Relaxed structures: R-3m RbTbS2(10-14) on P63/mmc MoSe2(0001)

3 cells of RbTbS2(10-14) on 11 of MoSe2(0001), with [20-2-1] along [5-4-10]; the film is strained by +0.5% and −4.7% in the plane and +1.0% along its normal. The learned potential PET-MAD placed the film on the substrate, for up to three pairs of terminations. DFT then relaxed up to 6 Å on each side of the interface, with the rest of the substrate held and the rest of the film rigid, and the same atoms of each slab alone.

The interface (44 Mo, 21 Rb, 42 S, 88 Se and 21 Tb atoms), relaxed in r2SCAN+rVV10:
216
Lattice="-1.655 8.5995 0 -11.5849 -2.8665 0 0 0 60.48" pbc="T T F"
Se -9.925 -1.911 7.767
Se -11.58 0.955 7.767
Se -8.27 0.955 7.767
Se -4.96 0.955 7.767
Se -1.65 0.955 7.767
Se -9.925 3.822 7.767
Se -6.615 3.822 7.767
Se -3.305 3.822 7.767
Se -8.27 6.688 7.767
Se -4.96 6.688 7.767
Se -1.65 6.688 7.767
Mo -11.582 -0.956 9.422
Mo -8.272 -0.956 9.422
Mo -4.962 -0.956 9.422
Mo -9.927 1.91 9.422
Mo -6.617 1.91 9.422
Mo -3.307 1.91 9.422
Mo -11.582 4.777 9.422
Mo -8.272 4.777 9.422
Mo -4.962 4.777 9.422
Mo -1.652 4.777 9.422
Mo -3.307 7.643 9.422
Se -9.928 -1.912 11.071
Se -11.582 0.954 11.071
Se -8.273 0.954 11.071
Se -4.963 0.954 11.071
Se -1.653 0.954 11.071
Se -9.928 3.821 11.071
Se -6.617 3.821 11.071
Se -3.308 3.821 11.071
Se -8.273 6.687 11.071
Se -4.963 6.687 11.071
Se -1.653 6.687 11.071
Se -11.585 -0.955 14.356
Se -8.275 -0.956 14.356
Se -4.965 -0.955 14.356
Se -9.93 1.911 14.356
Se -6.62 1.911 14.356
Se -3.31 1.911 14.356
Se -11.585 4.777 14.356
Se -8.275 4.778 14.356
Se -4.965 4.777 14.356
Se -1.655 4.777 14.356
Se -3.31 7.644 14.356
Mo -9.93 -1.911 16.015
Mo -11.585 0.956 16.015
Mo -8.275 0.956 16.015
Mo -4.965 0.956 16.015
Mo -1.655 0.956 16.015
Mo -9.93 3.822 16.015
Mo -6.62 3.822 16.015
Mo -3.31 3.822 16.015
Mo -8.275 6.689 16.015
Mo -4.965 6.689 16.015
Mo -1.655 6.689 16.015
Se -11.585 -0.955 17.674
Se -8.275 -0.956 17.674
Se -4.965 -0.955 17.674
Se -9.93 1.911 17.674
Se -6.62 1.911 17.674
Se -3.31 1.911 17.674
Se -11.585 4.777 17.674
Se -8.275 4.778 17.674
Se -4.965 4.777 17.674
Se -1.655 4.777 17.674
Se -3.31 7.644 17.674
Se -9.93 -1.911 20.919
Se -11.585 0.956 20.919
Se -8.275 0.956 20.919
Se -4.965 0.956 20.919
Se -1.655 0.956 20.919
Se -9.93 3.822 20.919
Se -6.62 3.822 20.919
Se -3.31 3.822 20.919
Se -8.275 6.689 20.919
Se -4.965 6.689 20.919
Se -1.655 6.689 20.919
Mo -11.585 -0.955 22.578
Mo -8.275 -0.956 22.578
Mo -4.965 -0.955 22.578
Mo -9.93 1.911 22.578
Mo -6.62 1.911 22.578
Mo -3.31 1.911 22.578
Mo -11.585 4.777 22.578
Mo -8.275 4.778 22.578
Mo -4.965 4.777 22.578
Mo -1.655 4.777 22.578
Mo -3.31 7.644 22.578
Se -9.93 -1.911 24.237
Se -11.585 0.956 24.237
Se -8.275 0.956 24.237
Se -4.965 0.956 24.237
Se -1.655 0.956 24.237
Se -9.93 3.822 24.237
Se -6.62 3.822 24.237
Se -3.31 3.822 24.237
Se -8.275 6.689 24.237
Se -4.965 6.689 24.237
Se -1.655 6.689 24.237
Se -8.288 -0.951 27.496
Se -11.59 -0.945 27.514
Se -4.97 -0.949 27.48
Se -9.945 1.914 27.513
Se -6.633 1.908 27.488
Se -3.311 1.916 27.495
Se -11.603 4.784 27.512
Se -8.296 4.777 27.486
Se -4.97 4.782 27.487
Se -1.657 4.786 27.516
Se -3.311 7.659 27.504
Mo -4.973 0.958 29.144
Mo -6.635 3.825 29.134
Mo -8.277 6.691 29.136
Mo -4.976 6.7 29.141
Mo -9.934 -1.905 29.166
Mo -11.591 0.958 29.177
Mo -8.28 0.955 29.159
Mo -1.665 0.967 29.167
Mo -9.944 3.832 29.162
Mo -3.324 3.822 29.151
Mo -1.673 6.702 29.173
Se -11.587 -0.958 30.831
Se -8.258 -0.959 30.81
Se -4.971 -0.95 30.8
Se -9.924 1.922 30.819
Se -6.618 1.917 30.794
Se -3.332 1.911 30.814
Se -11.601 4.787 30.832
Se -8.278 4.787 30.801
Se -4.989 4.788 30.787
Se -1.682 4.782 30.817
Se -3.341 7.658 30.824
S -5.457 0.823 34.028
S -1.603 1.765 34.032
Rb -11.667 1.963 33.982
Rb -7.819 2.917 33.966
Rb -3.93 3.867 33.979
S -9.339 -0.127 34.055
Tb -10.86 -2.321 34.447
Tb -7.003 -1.352 34.444
Tb -3.133 -0.415 34.436
S -10.165 4.923 34.488
S -6.314 5.868 34.476
S -2.44 6.819 34.495
S -10.863 -2.358 37.1
S -6.999 -1.399 37.097
S -3.14 -0.448 37.092
Rb -5.484 1.593 37.241
Rb -1.624 2.547 37.243
Tb -6.313 5.819 37.245
Rb -9.347 0.635 37.258
Tb -10.174 4.866 37.251
Tb -2.452 6.776 37.252
S -11.703 2.601 37.488
S -7.843 3.556 37.486
S -3.982 4.511 37.487
S -10.197 4.966 40.034
S -6.336 5.922 40.034
S -2.474 6.877 40.034
Rb -10.908 -1.629 40.277
Rb -7.046 -0.674 40.277
Rb -3.184 0.282 40.277
Tb -11.737 2.67 40.277
Tb -7.875 3.625 40.277
Tb -4.013 4.581 40.277
S -9.413 1.33 40.52
S -5.551 2.285 40.52
S -1.69 3.241 40.52
S -11.787 2.713 43.06
S -7.925 3.668 43.06
S -4.063 4.624 43.06
Tb -9.464 1.372 43.302
Tb -5.602 2.328 43.302
Tb -1.741 3.283 43.302
Rb -10.29 5.672 43.303
Rb -6.428 6.628 43.303
Rb -2.567 7.583 43.303
S -11.002 -0.924 43.545
S -7.141 0.032 43.545
S -3.279 0.987 43.545
S -9.514 1.415 46.085
S -5.652 2.37 46.085
S -1.791 3.326 46.085
Tb -11.053 -0.881 46.328
Tb -7.192 0.074 46.328
Tb -3.33 1.03 46.328
Rb -11.879 3.419 46.328
Rb -8.017 4.375 46.328
Rb -4.156 5.33 46.328
S -10.385 6.378 46.571
S -6.523 7.333 46.571
S -2.661 8.289 46.571
S -11.073 -0.828 49.118
S -7.211 0.127 49.118
S -3.35 1.083 49.118
Tb -8.747 -2.128 49.35
Tb -4.886 -1.172 49.35
Tb -1.024 -0.217 49.35
Rb -9.568 2.093 49.38
Rb -5.707 3.049 49.38
Rb -1.845 4.004 49.38
S -11.923 4.141 49.477
S -8.061 5.097 49.477
S -4.199 6.052 49.477
Tb -11.924 4.072 52.122
Tb -8.062 5.028 52.122
Tb -4.201 5.983 52.122
S -10.398 6.405 52.119
S -6.536 7.361 52.119
S -2.674 8.316 52.119
S -9.607 2.878 52.59
S -5.746 3.833 52.59
S -1.884 4.789 52.59
Rb -11.095 -0.167 52.684
Rb -7.234 0.788 52.684
Rb -3.372 1.744 52.684

The strained slab of R-3m RbTbS2(10-14) alone (21 Rb, 42 S and 21 Tb atoms), relaxed in r2SCAN+rVV10:
84
Lattice="-1.655 8.5995 0 -11.5849 -2.8665 0 0 0 32" pbc="T T F"
Rb -11.691 1.97 6.644
Rb -7.83 2.927 6.601
Rb -3.969 3.882 6.613
S -9.331 -0.114 6.712
S -5.471 0.843 6.715
S -1.61 1.8 6.723
Tb -10.872 -2.275 7.187
Tb -7.01 -1.32 7.187
Tb -3.149 -0.363 7.188
S -10.184 4.942 7.188
S -6.322 5.898 7.186
S -2.462 6.855 7.187
S -10.873 -2.334 9.826
S -7.012 -1.38 9.826
S -3.152 -0.425 9.827
Rb -9.356 0.664 9.942
Rb -5.496 1.619 9.944
Rb -1.641 2.567 9.954
Tb -10.184 4.88 9.962
Tb -6.323 5.835 9.961
Tb -2.462 6.791 9.962
S -11.716 2.62 10.189
S -7.854 3.576 10.189
S -3.992 4.533 10.189
S -10.207 4.985 12.743
S -6.345 5.941 12.743
S -2.484 6.896 12.743
Rb -10.917 -1.61 12.986
Rb -7.055 -0.655 12.986
Rb -3.194 0.301 12.986
Tb -11.746 2.689 12.986
Tb -7.885 3.644 12.986
Tb -4.023 4.6 12.986
S -9.422 1.348 13.229
S -5.561 2.304 13.229
S -1.699 3.259 13.229
S -11.796 2.732 15.769
S -7.934 3.687 15.769
S -4.073 4.643 15.769
Tb -9.474 1.391 16.011
Tb -5.612 2.346 16.011
Tb -1.75 3.302 16.011
Rb -10.299 5.691 16.012
Rb -6.438 6.647 16.012
Rb -2.576 7.602 16.012
S -11.012 -0.905 16.255
S -7.15 0.051 16.255
S -3.288 1.006 16.255
S -9.524 1.434 18.794
S -5.662 2.389 18.794
S -1.8 3.345 18.794
Tb -11.063 -0.862 19.037
Tb -7.201 0.093 19.037
Tb -3.339 1.048 19.037
Rb -11.889 3.438 19.037
Rb -8.027 4.394 19.037
Rb -4.165 5.349 19.037
S -10.394 6.397 19.28
S -6.532 7.352 19.28
S -2.671 8.308 19.28
S -11.082 -0.809 21.827
S -7.221 0.146 21.827
S -3.359 1.102 21.827
Tb -8.757 -2.109 22.059
Tb -4.895 -1.154 22.059
Tb -1.033 -0.198 22.059
Rb -9.578 2.112 22.089
Rb -5.716 3.067 22.089
Rb -1.855 4.023 22.089
S -11.932 4.16 22.186
S -8.07 5.116 22.186
S -4.209 6.071 22.186
Tb -11.934 4.091 24.831
Tb -8.072 5.047 24.831
Tb -4.21 6.002 24.831
S -10.407 6.424 24.828
S -6.545 7.38 24.828
S -2.684 8.335 24.828
S -9.617 2.896 25.299
S -5.755 3.852 25.299
S -1.894 4.807 25.299
Rb -11.105 -0.148 25.393
Rb -7.243 0.807 25.393
Rb -3.381 1.763 25.393
